Relaxed structures from a DFT study of these cases:
- MoCl5 adsorbed on a full inhibitor layer of phenol (bound by phenol + OH* → C6H5O* + H2O; 3.6 per nm²) on amorphous Al2O3 with 7.2 OH per nm²
- the reaction [C6H5O]* + MoCl5 → Cl* + [C6H5O]MoCl4 at a full inhibitor layer of phenol (bound by phenol + OH* → C6H5O* + H2O; 3.6 per nm²) on amorphous Al2O3 with 7.2 OH per nm²
- the reaction O-H* + MoCl5 → O-MoCl4* + HCl at a full inhibitor layer of phenol (bound by phenol + OH* → C6H5O* + H2O; 3.6 per nm²) on amorphous Al2O3 with 7.2 OH per nm²
- MoCl5 adsorbed on a full inhibitor layer of phenol (bound by phenol + OH* → C6H5O* + H2O; 3.6 per nm²), less one molecule per cell, on amorphous Al2O3 with 7.2 OH per nm²
- the reaction [C6H5O]* + MoCl5 → Cl* + [C6H5O]MoCl4 at a full inhibitor layer of phenol (bound by phenol + OH* → C6H5O* + H2O; 3.6 per nm²), less one molecule per cell, on amorphous Al2O3 with 7.2 OH per nm²
- the reaction O-H* + MoCl5 → O-MoCl4* + HCl at a full inhibitor layer of phenol (bound by phenol + OH* → C6H5O* + H2O; 3.6 per nm²), less one molecule per cell, on amorphous Al2O3 with 7.2 OH per nm²
- the reaction MoCl5 → MoCl4* + Cl* at a full inhibitor layer of phenol (bound by phenol + OH* → C6H5O* + H2O; 3.6 per nm²), less one molecule per cell, on amorphous Al2O3 with 7.2 OH per nm²

They can include metastable forms and reference structures, such as a clean host or a free molecule. Learned potentials proposed many of the starting structures, and made any amorphous part.

A slab (Al36C24Cl5H30MoO61, net moment 1 μB), relaxed in r2SCAN+rVV10 with the first 52 atoms held:
157
Lattice="10.3634 0 0 -0.0736 10.699 0 0 0 32.5" pbc="T T F"
H 0.559 4.656 6
H 9.607 0.713 6.199
H 5.632 10.403 6.731
O 0.467 5.129 6.829
O 9.748 10.666 6.761
H 9.216 6.821 7.071
O 5.081 10.394 7.52
H 5.85 3.325 7.611
H 1.074 0.032 7.696
O 8.667 6.339 7.703
O 9.895 2.857 7.856
O 7.309 9.059 7.923
O 7.394 1.112 8.008
O 5.21 2.731 8.013
O 2.407 3.369 8.13
Al 9.449 4.684 8.081
Al 1.776 5.05 8.104
O 2.843 6.349 8.106
Al 8.641 10.293 8.097
O 1.708 0.529 8.281
Al 1.059 2.227 8.485
Al 5.694 1.061 8.626
O 7.882 4.029 8.639
O 9.609 8.793 8.656
Al 8.473 2.212 8.85
Al 5.698 9.097 8.78
Al 8.071 7.672 8.858
O 3.776 9.044 9.201
Al 3.864 3.176 9.336
O 0.419 4.942 9.326
O 9.387 0.712 9.424
Al 3.141 7.388 9.432
O 4.031 1.361 9.509
O 6.329 7.542 9.528
Al 2.936 10.63 9.5
O 5.972 10.427 9.972
Al 6.879 4.149 10.114
O 0.801 2.328 10.245
O 5.134 4.168 10.174
Al 10.305 8.272 10.16
O 1.593 7.613 10.329
O 9.011 7.104 10.36
O 7.605 2.534 10.503
O 2.728 4.054 10.619
Al 0.226 0.58 10.739
O 4.096 6.629 10.674
Al 0.954 4.024 10.781
O 1.936 10.629 10.955
O 7.274 5.504 11.122
Al 5.875 6.843 11.183
O 9.971 9.604 11.252
Al 4.009 4.947 11.604
Al 5.875 10.118 11.637
Al 8.893 5.924 11.694
O 10.077 4.569 11.948
Al 8.004 1.813 12.095
Al 2.008 7.279 12.089
O 9.721 1.301 12.192
O 6.37 8.458 12.195
O 4.39 10.56 12.506
O 6.876 0.534 12.598
O 2.502 5.654 12.61
O 5.234 5.977 12.623
O 0.301 7.454 12.676
Al 2.557 10.422 12.681
O 4.499 3.582 12.771
Al 10.117 9.158 12.905
O 2.753 8.559 13.063
O 7.582 3.104 13.177
O 2.308 1.471 13.308
O 8.64 5.941 13.496
O 0.907 10.263 13.525
Al 0.382 1.25 13.703
Al 3.525 2.561 13.799
Al 6 3.365 13.801
Al 9.743 4.369 13.825
Al 7.09 8.537 13.866
Al 5.415 0.256 14.025
O 8.837 8.631 13.96
O 0.159 2.884 14.314
Al 5.138 6.183 14.326
Al 2.28 5.438 14.358
Al 9.969 7.06 14.439
O 5.077 1.918 14.498
O 0.576 5.541 14.545
O 6.511 7.173 14.787
O 6.653 10.002 14.831
O 9.41 0.82 14.924
O 2.879 3.839 14.887
O 6.036 4.751 14.915
O 3.513 6.652 14.895
Al 2.835 8.395 14.933
O 3.92 9.999 14.916
Al 7.652 5.635 15.068
O 0.988 8.072 15.177
O 8.644 4.17 15.339
Al 9.263 2.521 15.685
Al 8.08 10.633 15.733
H 2.558 3.542 15.77
O 8.859 6.758 15.913
H 3.871 10.234 15.854
H 0.871 8.274 16.118
H 8.554 7.611 16.285
O 7.712 1.579 16.443
O 2.796 8.66 16.728
H 5.392 8.032 16.761
O 8.488 9.362 16.866
O 10.235 2.516 17.142
H 10.232 5.132 17.326
C 0.933 3.27 17.411
C 0.831 4.667 17.504
H 2.263 1.591 17.579
C 7.048 1.833 17.623
C 2.191 2.675 17.619
C 4.912 8.125 17.73
H 6.021 10.599 17.657
C 1.944 5.437 17.805
C 3.554 8.479 17.807
C 3.303 3.46 17.926
H 7.89 3.795 17.856
H 1.838 6.512 17.891
C 3.189 4.844 18.015
H 4.262 2.983 18.087
C 9.075 9.341 18.101
C 6.235 0.846 18.172
H 9.488 0.769 18.241
C 7.246 3.039 18.289
H 4.052 5.454 18.252
H 8.954 7.193 18.262
C 9.492 10.51 18.738
H 6.69 7.646 18.824
C 9.247 8.113 18.751
C 5.64 7.903 18.893
C 2.964 8.637 19.072
H 1.922 8.929 19.124
C 5.655 1.046 19.419
C 6.661 3.227 19.536
H 5.039 0.266 19.848
C 9.787 8.067 20.031
C 10.026 10.452 20.02
C 5.879 2.231 20.112
H 6.834 4.157 20.067
C 5.041 8.028 20.143
C 3.697 8.401 20.221
H 0.048 0.674 20.499
H 9.916 7.108 20.52
Cl 0.118 3.854 20.7
C 10.167 9.236 20.68
H 5.618 7.859 21.043
H 5.444 2.375 21.092
H 3.218 8.511 21.188
Cl 2.6 1.916 21.31
Cl 3.919 4.889 21.342
H 0.219 9.196 21.68
Mo 1.956 4.048 21.972
Cl 1.248 6.17 22.618
Cl 1.703 3.327 24.07

A slab (Al36C24Cl5H30MoO61, net moment 1 μB), relaxed in r2SCAN+rVV10 with the first 52 atoms held:
157
Lattice="10.3634 0 0 -0.0736 10.699 0 0 0 32.5" pbc="T T F"
H 0.559 4.656 6
H 9.607 0.713 6.199
H 5.632 10.403 6.731
O 0.467 5.129 6.829
O 9.748 10.666 6.761
H 9.216 6.821 7.071
O 5.081 10.394 7.52
H 5.85 3.325 7.611
H 1.074 0.032 7.696
O 8.667 6.339 7.703
O 9.895 2.857 7.856
O 7.309 9.059 7.923
O 7.394 1.112 8.008
O 5.21 2.731 8.013
O 2.407 3.369 8.13
Al 9.449 4.684 8.081
Al 1.776 5.05 8.104
O 2.843 6.349 8.106
Al 8.641 10.293 8.097
O 1.708 0.529 8.281
Al 1.059 2.227 8.485
Al 5.694 1.061 8.626
O 7.882 4.029 8.639
O 9.609 8.793 8.656
Al 8.473 2.212 8.85
Al 5.698 9.097 8.78
Al 8.071 7.672 8.858
O 3.776 9.044 9.201
Al 3.864 3.176 9.336
O 0.419 4.942 9.326
O 9.387 0.712 9.424
Al 3.141 7.388 9.432
O 4.031 1.361 9.509
O 6.329 7.542 9.528
Al 2.936 10.63 9.5
O 5.972 10.427 9.972
Al 6.879 4.149 10.114
O 0.801 2.328 10.245
O 5.134 4.168 10.174
Al 10.305 8.272 10.16
O 1.593 7.613 10.329
O 9.011 7.104 10.36
O 7.605 2.534 10.503
O 2.728 4.054 10.619
Al 0.226 0.58 10.739
O 4.096 6.629 10.674
Al 0.954 4.024 10.781
O 1.936 10.629 10.955
O 7.274 5.504 11.122
Al 5.875 6.843 11.183
O 9.971 9.604 11.252
Al 4.009 4.947 11.604
Al 5.876 10.117 11.64
Al 8.895 5.922 11.699
O 10.066 4.544 11.951
Al 8.006 1.808 12.092
Al 1.996 7.283 12.082
O 9.729 1.312 12.201
O 6.369 8.454 12.197
O 4.389 10.546 12.509
O 6.878 0.537 12.593
O 2.494 5.671 12.584
O 5.235 5.977 12.621
O 0.281 7.435 12.661
Al 2.549 10.405 12.684
O 4.515 3.583 12.776
Al 10.102 9.138 12.902
O 2.741 8.55 13.066
O 7.608 3.106 13.18
O 2.305 1.435 13.303
O 8.619 5.918 13.499
O 0.888 10.24 13.534
Al 0.372 1.222 13.717
Al 3.524 2.543 13.772
Al 6.013 3.349 13.799
Al 9.704 4.334 13.824
Al 7.079 8.522 13.873
Al 5.398 0.239 14.037
O 8.825 8.611 13.959
Al 2.26 5.436 14.329
Al 5.137 6.17 14.324
O 0.201 2.871 14.377
Al 9.953 7.034 14.435
O 5.076 1.911 14.489
O 0.549 5.514 14.522
O 2.609 3.743 14.712
O 6.501 7.16 14.8
O 6.647 9.994 14.827
O 9.387 0.828 14.926
H 1.686 3.362 14.859
O 6.03 4.734 14.915
O 3.506 6.617 14.888
Al 2.827 8.373 14.937
O 3.916 9.98 14.922
Al 7.645 5.617 15.081
O 0.98 8.03 15.164
O 8.631 4.136 15.346
Al 8.073 10.612 15.74
Al 9.241 2.5 15.753
O 8.856 6.732 15.914
H 3.855 10.21 15.861
H 0.877 8.219 16.11
H 8.558 7.589 16.287
O 7.706 1.538 16.484
O 2.768 8.649 16.714
O 8.489 9.324 16.845
H 5.328 7.929 16.903
O 10.184 2.506 17.218
C 1.001 3.114 17.404
H 2.109 1.279 17.458
C 2.18 2.363 17.489
C 1.073 4.51 17.516
H 0.155 5.085 17.463
C 3.405 3.002 17.637
C 7.034 1.769 17.667
H 4.313 2.415 17.695
C 3.476 4.389 17.716
C 2.301 5.137 17.671
H 6.141 10.474 17.749
H 4.433 4.883 17.838
H 2.341 6.215 17.777
C 4.8 8.052 17.844
C 3.456 8.455 17.842
H 7.752 3.783 17.855
C 9.007 9.283 18.113
C 6.29 0.742 18.239
H 9.533 0.691 18.255
C 7.148 3.001 18.301
H 8.746 7.15 18.277
C 9.071 8.054 18.776
C 9.457 10.432 18.761
H 6.496 7.525 19.044
C 5.454 7.821 19.05
C 2.799 8.647 19.066
H 1.763 8.967 19.056
C 5.679 0.94 19.471
C 6.532 3.187 19.532
H 5.108 0.133 19.913
H 6.635 4.141 20.037
C 5.804 2.161 20.125
C 9.545 7.986 20.08
C 9.915 10.353 20.071
C 4.791 7.99 20.262
C 3.46 8.408 20.259
H 10.318 0.561 20.562
H 9.592 7.026 20.58
Cl 10.13 3.571 20.665
C 9.959 9.136 20.741
Cl 3.491 4.876 20.972
Cl 2.43 1.796 21.056
H 5.336 2.309 21.089
H 5.31 7.815 21.196
H 2.93 8.549 21.195
Mo 1.692 3.871 21.784
H -0.045 9.08 21.761
Cl 0.875 5.9 22.583
Cl 1.748 3.112 23.889

A slab (Al36C24Cl5H30MoO61, net moment 1 μB), relaxed in r2SCAN+rVV10 with the first 52 atoms held:
157
Lattice="10.3634 0 0 -0.0736 10.699 0 0 0 32.5" pbc="T T F"
H 0.559 4.656 6
H 9.607 0.713 6.199
H 5.632 10.403 6.731
O 0.467 5.129 6.829
O 9.748 10.666 6.761
H 9.216 6.821 7.071
O 5.081 10.394 7.52
H 5.85 3.325 7.611
H 1.074 0.032 7.696
O 8.667 6.339 7.703
O 9.895 2.857 7.856
O 7.309 9.059 7.923
O 7.394 1.112 8.008
O 5.21 2.731 8.013
O 2.407 3.369 8.13
Al 9.449 4.684 8.081
Al 1.776 5.05 8.104
O 2.843 6.349 8.106
Al 8.641 10.293 8.097
O 1.708 0.529 8.281
Al 1.059 2.227 8.485
Al 5.694 1.061 8.626
O 7.882 4.029 8.639
O 9.609 8.793 8.656
Al 8.473 2.212 8.85
Al 5.698 9.097 8.78
Al 8.071 7.672 8.858
O 3.776 9.044 9.201
Al 3.864 3.176 9.336
O 0.419 4.942 9.326
O 9.387 0.712 9.424
Al 3.141 7.388 9.432
O 4.031 1.361 9.509
O 6.329 7.542 9.528
Al 2.936 10.63 9.5
O 5.972 10.427 9.972
Al 6.879 4.149 10.114
O 0.801 2.328 10.245
O 5.134 4.168 10.174
Al 10.305 8.272 10.16
O 1.593 7.613 10.329
O 9.011 7.104 10.36
O 7.605 2.534 10.503
O 2.728 4.054 10.619
Al 0.226 0.58 10.739
O 4.096 6.629 10.674
Al 0.954 4.024 10.781
O 1.936 10.629 10.955
O 7.274 5.504 11.122
Al 5.875 6.843 11.183
O 9.971 9.604 11.252
Al 4.009 4.947 11.604
Al 5.876 10.117 11.637
Al 8.893 5.924 11.696
O 10.077 4.568 11.948
Al 8.004 1.812 12.095
Al 2.007 7.279 12.089
O 9.721 1.301 12.192
O 6.37 8.457 12.195
O 4.391 10.559 12.505
O 6.877 0.534 12.597
O 2.502 5.655 12.609
O 5.234 5.978 12.623
O 0.3 7.453 12.675
Al 2.557 10.421 12.681
O 4.499 3.582 12.771
Al 10.116 9.157 12.905
O 2.753 8.558 13.063
O 7.582 3.104 13.177
O 2.308 1.47 13.307
O 8.638 5.94 13.497
O 0.907 10.262 13.524
Al 0.382 1.249 13.703
Al 3.526 2.56 13.797
Al 6 3.365 13.801
Al 9.741 4.368 13.825
Al 7.09 8.535 13.867
Al 5.414 0.254 14.025
O 8.836 8.631 13.961
O 0.158 2.883 14.316
Al 5.138 6.183 14.326
Al 2.28 5.437 14.357
Al 9.969 7.059 14.439
O 5.077 1.917 14.497
O 0.575 5.54 14.544
O 6.51 7.172 14.79
O 6.652 10.001 14.829
O 9.41 0.819 14.923
O 2.874 3.837 14.883
O 6.036 4.75 14.915
O 3.512 6.651 14.895
Al 2.836 8.394 14.932
O 3.92 9.999 14.915
Al 7.652 5.634 15.071
O 0.988 8.07 15.175
O 8.643 4.168 15.341
Al 9.261 2.519 15.686
Al 8.082 10.628 15.73
H 2.536 3.535 15.758
O 8.861 6.757 15.914
H 3.867 10.231 15.853
H 0.874 8.276 16.115
H 8.557 7.61 16.287
O 7.713 1.572 16.445
O 2.794 8.668 16.724
H 5.382 8.014 16.812
O 8.485 9.356 16.863
O 10.233 2.515 17.144
H 10.266 5.132 17.314
C 0.943 3.256 17.406
C 0.859 4.655 17.492
H 2.248 1.559 17.584
C 7.051 1.813 17.628
C 2.191 2.643 17.618
H 6.016 10.583 17.633
C 1.984 5.41 17.787
C 4.883 8.116 17.771
C 3.528 8.483 17.82
C 3.315 3.414 17.92
H 7.902 3.767 17.891
H 1.893 6.487 17.867
C 3.22 4.8 18.001
H 4.267 2.925 18.085
C 9.06 9.333 18.104
C 6.233 0.822 18.162
H 9.524 0.754 18.226
H 4.092 5.399 18.233
C 7.252 3.008 18.312
H 8.882 7.191 18.282
C 9.501 10.497 18.733
C 9.196 8.108 18.766
H 6.633 7.623 18.907
C 5.583 7.891 18.951
C 2.911 8.649 19.07
H 1.87 8.949 19.098
C 5.653 1.005 19.411
C 6.667 3.181 19.561
H 5.033 0.22 19.828
C 9.726 8.059 20.05
C 10.023 10.437 20.02
C 5.881 2.179 20.122
H 6.846 4.1 20.106
C 4.958 8.024 20.187
C 3.616 8.41 20.236
H 0.064 0.656 20.493
H 9.829 7.102 20.548
Cl 0.124 3.829 20.665
C 10.131 9.224 20.691
H 5.446 2.31 21.104
H 5.513 7.853 21.101
H 3.118 8.527 21.192
Cl 2.592 1.889 21.34
Cl 3.92 4.866 21.323
H 0.175 9.182 21.694
Mo 1.951 4.04 21.95
Cl 1.239 6.166 22.576
Cl 1.694 3.353 24.062

A slab (Al36C24H30O61), relaxed in r2SCAN+rVV10 with the first 52 atoms held:
151
Lattice="10.3634 0 0 -0.0736 10.699 0 0 0 30" pbc="T T F"
H 0.559 4.656 6
H 9.607 0.713 6.199
H 5.632 10.403 6.731
O 0.467 5.129 6.829
O 9.748 10.666 6.761
H 9.216 6.821 7.071
O 5.081 10.394 7.52
H 5.85 3.325 7.611
H 1.074 0.032 7.696
O 8.667 6.339 7.703
O 9.895 2.857 7.856
O 7.309 9.059 7.923
O 7.394 1.112 8.008
O 5.21 2.731 8.013
O 2.407 3.369 8.13
Al 9.449 4.684 8.081
Al 1.776 5.05 8.104
O 2.843 6.349 8.106
Al 8.641 10.293 8.097
O 1.708 0.529 8.281
Al 1.059 2.227 8.485
Al 5.694 1.061 8.626
O 7.882 4.029 8.639
O 9.609 8.793 8.656
Al 8.473 2.212 8.85
Al 5.698 9.097 8.78
Al 8.071 7.672 8.858
O 3.776 9.044 9.201
Al 3.864 3.176 9.336
O 0.419 4.942 9.326
O 9.387 0.712 9.424
Al 3.141 7.388 9.432
O 4.031 1.361 9.509
O 6.329 7.542 9.528
Al 2.936 10.63 9.5
O 5.972 10.427 9.972
Al 6.879 4.149 10.114
O 0.801 2.328 10.245
O 5.134 4.168 10.174
Al 10.305 8.272 10.16
O 1.593 7.613 10.329
O 9.011 7.104 10.36
O 7.605 2.534 10.503
O 2.728 4.054 10.619
Al 0.226 0.58 10.739
O 4.096 6.629 10.674
Al 0.954 4.024 10.781
O 1.936 10.629 10.955
O 7.274 5.504 11.122
Al 5.875 6.843 11.183
O 9.971 9.604 11.252
Al 4.009 4.947 11.604
Al 5.874 10.117 11.637
Al 8.893 5.924 11.695
O 10.079 4.568 11.95
Al 8.003 1.812 12.096
Al 2.008 7.281 12.088
O 9.721 1.302 12.194
O 6.37 8.458 12.194
O 4.39 10.561 12.505
O 6.877 0.531 12.599
O 2.5 5.655 12.607
O 5.235 5.977 12.622
O 0.3 7.454 12.677
Al 2.557 10.423 12.681
O 4.497 3.583 12.773
Al 10.117 9.158 12.905
O 2.752 8.56 13.062
O 7.578 3.102 13.177
O 2.308 1.471 13.308
O 8.641 5.943 13.497
O 0.906 10.264 13.525
Al 0.383 1.251 13.704
Al 3.524 2.561 13.8
Al 5.998 3.365 13.802
Al 9.747 4.37 13.828
Al 7.091 8.538 13.865
Al 5.415 0.254 14.026
O 8.838 8.633 13.963
O 0.16 2.884 14.321
Al 5.138 6.183 14.326
Al 2.28 5.44 14.355
Al 9.97 7.061 14.442
O 5.076 1.917 14.498
O 0.576 5.54 14.553
O 6.513 7.171 14.783
O 6.655 10.002 14.832
O 9.413 0.822 14.929
O 2.87 3.839 14.884
O 6.034 4.751 14.916
O 3.513 6.65 14.892
Al 2.835 8.395 14.933
O 3.93 9.994 14.916
Al 7.651 5.635 15.066
O 0.987 8.07 15.174
O 8.642 4.17 15.337
Al 9.26 2.523 15.687
Al 8.081 10.632 15.732
H 2.533 3.536 15.76
O 8.857 6.756 15.917
H 3.885 10.217 15.857
H 0.888 8.257 16.121
H 8.552 7.609 16.287
O 7.709 1.575 16.445
H 5.385 8.022 16.724
O 2.786 8.661 16.721
O 8.496 9.365 16.872
O 10.206 2.533 17.161
C 0.923 3.259 17.439
H 2.235 1.557 17.465
H 10.249 5.137 17.462
C 7.027 1.844 17.611
C 2.177 2.638 17.575
C 0.844 4.651 17.603
C 4.919 8.136 17.698
H 6.089 10.57 17.726
H 7.775 3.849 17.765
C 3.568 8.496 17.791
C 3.311 3.392 17.883
C 1.979 5.389 17.907
H 4.27 2.896 17.971
C 3.221 4.77 18.048
H 1.896 6.462 18.037
C 9.09 9.352 18.101
C 6.252 0.847 18.195
H 9.501 0.782 18.225
C 7.159 3.086 18.225
H 4.101 5.357 18.283
H 8.977 7.207 18.274
C 9.508 10.526 18.729
H 6.715 7.662 18.767
C 9.27 8.13 18.758
C 5.668 7.931 18.852
C 3.005 8.681 19.062
H 1.964 8.975 19.126
C 5.636 1.082 19.419
C 6.533 3.311 19.446
H 5.05 0.29 19.87
H 6.641 4.277 19.926
C 9.812 8.095 20.037
C 10.047 10.477 20.008
C 5.779 2.311 20.051
C 5.098 8.083 20.11
C 3.761 8.464 20.203
H 0.068 0.704 20.479
H 9.94 7.136 20.529
C 10.191 9.268 20.678
H 5.295 2.495 21.002
H 5.69 7.924 21.003
H 3.298 8.598 21.175
H 0.244 9.238 21.677

A slab (Al36C24Cl5H30MoO61, net moment 1 μB), relaxed in r2SCAN+rVV10 with the first 52 atoms held:
157
Lattice="10.3634 0 0 -0.0736 10.699 0 0 0 32.5" pbc="T T F"
H 0.559 4.656 6
H 9.607 0.713 6.199
H 5.632 10.403 6.731
O 0.467 5.129 6.829
O 9.748 10.666 6.761
H 9.216 6.821 7.071
O 5.081 10.394 7.52
H 5.85 3.325 7.611
H 1.074 0.032 7.696
O 8.667 6.339 7.703
O 9.895 2.857 7.856
O 7.309 9.059 7.923
O 7.394 1.112 8.008
O 5.21 2.731 8.013
O 2.407 3.369 8.13
Al 9.449 4.684 8.081
Al 1.776 5.05 8.104
O 2.843 6.349 8.106
Al 8.641 10.293 8.097
O 1.708 0.529 8.281
Al 1.059 2.227 8.485
Al 5.694 1.061 8.626
O 7.882 4.029 8.639
O 9.609 8.793 8.656
Al 8.473 2.212 8.85
Al 5.698 9.097 8.78
Al 8.071 7.672 8.858
O 3.776 9.044 9.201
Al 3.864 3.176 9.336
O 0.419 4.942 9.326
O 9.387 0.712 9.424
Al 3.141 7.388 9.432
O 4.031 1.361 9.509
O 6.329 7.542 9.528
Al 2.936 10.63 9.5
O 5.972 10.427 9.972
Al 6.879 4.149 10.114
O 0.801 2.328 10.245
O 5.134 4.168 10.174
Al 10.305 8.272 10.16
O 1.593 7.613 10.329
O 9.011 7.104 10.36
O 7.605 2.534 10.503
O 2.728 4.054 10.619
Al 0.226 0.58 10.739
O 4.096 6.629 10.674
Al 0.954 4.024 10.781
O 1.936 10.629 10.955
O 7.274 5.504 11.122
Al 5.875 6.843 11.183
O 9.971 9.604 11.252
Al 4.009 4.947 11.604
Al 5.871 10.099 11.632
Al 8.884 5.932 11.711
O 10.066 4.548 11.952
Al 7.968 1.823 12.109
Al 2.022 7.311 12.07
O 9.689 1.307 12.233
O 6.356 8.423 12.192
O 4.379 10.521 12.485
O 6.874 0.515 12.59
O 2.508 5.689 12.55
O 5.27 5.925 12.635
O 4.457 3.564 12.73
O 0.325 7.468 12.656
Al 2.532 10.422 12.699
Al 10.101 9.153 12.899
O 2.727 8.59 13.062
O 7.553 3.147 13.17
O 2.239 1.447 13.275
O 8.673 5.98 13.51
O 0.817 10.278 13.61
Al 3.492 2.51 13.738
Al 0.296 1.245 13.754
Al 5.945 3.327 13.754
Al 9.699 4.404 13.815
Al 7.107 8.451 13.848
O 8.837 8.604 13.932
Al 5.416 0.188 14.011
Al 2.3 5.443 14.28
Al 5.152 6.117 14.34
O 5.061 1.86 14.354
O 0.135 2.88 14.41
Al 10.036 7.057 14.396
O 0.607 5.521 14.517
O 2.605 3.743 14.686
O 3.53 6.654 14.812
O 6.558 7.056 14.794
O 6.643 9.894 14.797
H 1.703 3.381 14.903
Al 2.884 8.389 14.938
O 3.866 10.019 14.898
O 5.655 4.548 15.067
O 9.106 0.969 15.198
O 1.073 8.068 15.161
O 8.654 4.264 15.325
Al 7.768 5.783 15.406
Al 9.26 2.666 15.808
H 3.844 10.312 15.824
O 9.095 6.843 15.937
Al 7.963 10.443 15.944
H 0.813 8.389 16.036
H 8.934 7.741 16.337
O 9.096 9.25 16.64
Cl 6.998 2.401 16.662
O 3.061 8.58 16.745
Cl 3.731 1.968 16.971
Mo 5.181 3.866 17.176
O 10.193 2.665 17.268
Cl 3.334 5.151 17.333
H 0.674 0.252 17.365
O 6.87 10.474 17.363
Cl 6.812 5.691 17.503
H 5.456 8.214 17.674
C 3.323 8.057 17.919
C 9.6 9.379 17.904
C 0.237 10.316 18.164
C 4.667 7.908 18.35
H 4.525 10.364 18.416
C 10.294 3.222 18.474
H 1.26 7.755 18.47
C 6.691 0.116 18.605
H 2.032 2.828 18.59
H 8.207 3.694 18.694
H 8.362 7.821 18.705
C 2.289 7.669 18.795
C 9.13 8.555 18.926
H 8.659 0.871 19.076
C 1.183 3.254 19.107
C 5.306 10.639 19.108
C 9.183 3.745 19.153
Cl 5.437 3.461 19.39
C 7.668 0.671 19.46
C 0.722 10.46 19.459
C 4.949 7.385 19.602
H 1.557 0.506 19.658
H 5.981 7.278 19.914
C 2.589 7.159 20.039
C 9.629 8.702 20.213
C 5.099 0.177 20.44
C 1.32 3.816 20.365
C 9.331 4.303 20.413
C 3.92 7.013 20.453
C 0.231 9.665 20.488
H 1.781 6.855 20.693
H 4.092 0.016 20.808
C 7.368 0.918 20.784
H 2.3 3.837 20.83
H 8.455 4.695 20.92
C 0.216 4.348 21.029
H 9.251 8.066 21.005
C 6.094 0.646 21.293
H 8.136 1.331 21.428
H 4.143 6.603 21.431
H 0.612 9.782 21.495
H 0.324 4.779 22.018
H 5.872 0.842 22.335

A slab (Al36C24Cl5H30MoO61, net moment 1 μB), relaxed in r2SCAN+rVV10 with the first 52 atoms held:
157
Lattice="10.3634 0 0 -0.0736 10.699 0 0 0 32.5" pbc="T T F"
H 0.559 4.656 6
H 9.607 0.713 6.199
H 5.632 10.403 6.731
O 0.467 5.129 6.829
O 9.748 10.666 6.761
H 9.216 6.821 7.071
O 5.081 10.394 7.52
H 5.85 3.325 7.611
H 1.074 0.032 7.696
O 8.667 6.339 7.703
O 9.895 2.857 7.856
O 7.309 9.059 7.923
O 7.394 1.112 8.008
O 5.21 2.731 8.013
O 2.407 3.369 8.13
Al 9.449 4.684 8.081
Al 1.776 5.05 8.104
O 2.843 6.349 8.106
Al 8.641 10.293 8.097
O 1.708 0.529 8.281
Al 1.059 2.227 8.485
Al 5.694 1.061 8.626
O 7.882 4.029 8.639
O 9.609 8.793 8.656
Al 8.473 2.212 8.85
Al 5.698 9.097 8.78
Al 8.071 7.672 8.858
O 3.776 9.044 9.201
Al 3.864 3.176 9.336
O 0.419 4.942 9.326
O 9.387 0.712 9.424
Al 3.141 7.388 9.432
O 4.031 1.361 9.509
O 6.329 7.542 9.528
Al 2.936 10.63 9.5
O 5.972 10.427 9.972
Al 6.879 4.149 10.114
O 0.801 2.328 10.245
O 5.134 4.168 10.174
Al 10.305 8.272 10.16
O 1.593 7.613 10.329
O 9.011 7.104 10.36
O 7.605 2.534 10.503
O 2.728 4.054 10.619
Al 0.226 0.58 10.739
O 4.096 6.629 10.674
Al 0.954 4.024 10.781
O 1.936 10.629 10.955
O 7.274 5.504 11.122
Al 5.875 6.843 11.183
O 9.971 9.604 11.252
Al 4.009 4.947 11.604
Al 8.893 5.916 11.691
Al 5.916 10.145 11.687
O 10.075 4.546 11.963
Al 8.076 1.769 12.059
Al 1.987 7.303 12.079
O 9.82 1.363 12.205
O 6.326 8.419 12.195
O 7.219 0.333 12.447
O 2.475 5.678 12.552
O 5.232 5.954 12.602
O 0.275 7.452 12.681
Al 2.523 10.394 12.696
O 4.423 10.513 12.674
O 4.463 3.577 12.809
Al 10.043 9.15 12.896
O 2.747 8.545 13.091
O 7.603 3.05 13.154
O 2.309 1.408 13.348
O 8.63 5.919 13.492
O 0.853 10.218 13.534
Al 6.007 3.298 13.745
Al 0.372 1.208 13.753
Al 3.51 2.527 13.848
Al 9.717 4.327 13.823
Al 7.051 8.567 13.84
O 8.802 8.615 13.992
Al 2.264 5.417 14.27
Al 5.147 6.171 14.289
Al 5.036 0.096 14.379
O 0.201 2.859 14.429
Al 9.967 7.036 14.441
O 5.094 1.862 14.457
O 0.564 5.513 14.538
O 2.589 3.76 14.767
O 6.041 4.731 14.838
O 6.485 7.187 14.802
O 6.516 10.006 14.828
O 9.258 0.856 14.899
H 1.669 3.367 14.919
O 3.506 6.59 14.855
Al 7.646 5.624 15.045
Al 2.827 8.321 14.96
O 1.021 7.991 15.241
O 8.612 4.136 15.321
O 3.667 9.912 15.287
Al 9.199 2.509 15.735
Al 7.948 10.665 15.754
O 8.867 6.708 15.905
H 0.723 8.641 15.911
H 8.557 7.565 16.251
O 7.664 1.565 16.578
H 6.11 3.64 16.571
Cl 0.938 10.592 16.587
H 5.807 9.094 16.737
Cl 3.366 1.826 16.793
H 1.723 6.038 16.765
O 8.316 9.286 16.79
O 3.137 8.268 16.965
O 10.149 2.545 17.204
Mo 3.059 10.292 17.485
C 6.362 3.296 17.559
C 2.395 6.077 17.612
C 7.12 2.147 17.714
Cl 5.554 9.916 17.714
H 6.998 7.239 17.762
C 3.16 7.22 17.853
H 9.108 4.844 17.968
C 8.321 8.91 18.101
H 1.838 4.146 18.32
C 10.142 3.011 18.431
H 5.353 4.898 18.53
C 2.409 5.038 18.529
C 7.571 7.796 18.498
C 5.932 3.995 18.672
H 9.666 10.435 18.743
C 9.571 4.259 18.755
C 7.396 1.664 18.987
C 3.908 7.306 19.033
H 7.971 0.761 19.112
C 9.05 9.605 19.057
H 0.896 1.326 19.181
Cl 1.764 9.352 19.213
H 4.481 8.194 19.254
C 0.439 2.273 19.442
Cl 3.926 0.711 19.461
C 3.12 5.135 19.716
C 7.501 7.437 19.834
C 6.221 3.534 19.952
C 9.673 4.743 20.042
C 3.859 6.285 19.967
C 6.939 2.357 20.102
H 6.9 6.58 20.117
H 9.271 5.72 20.274
H 3.109 4.311 20.418
C 8.983 9.236 20.395
C 0.51 2.764 20.73
H 5.877 4.081 20.822
C 8.199 8.162 20.795
H 4.415 6.393 20.891
C 10.312 4.003 21.04
H 7.165 1.971 21.089
H 9.556 9.798 21.123
H 1.025 2.189 21.491
H 8.143 7.882 21.84
H 0.018 4.397 22.047
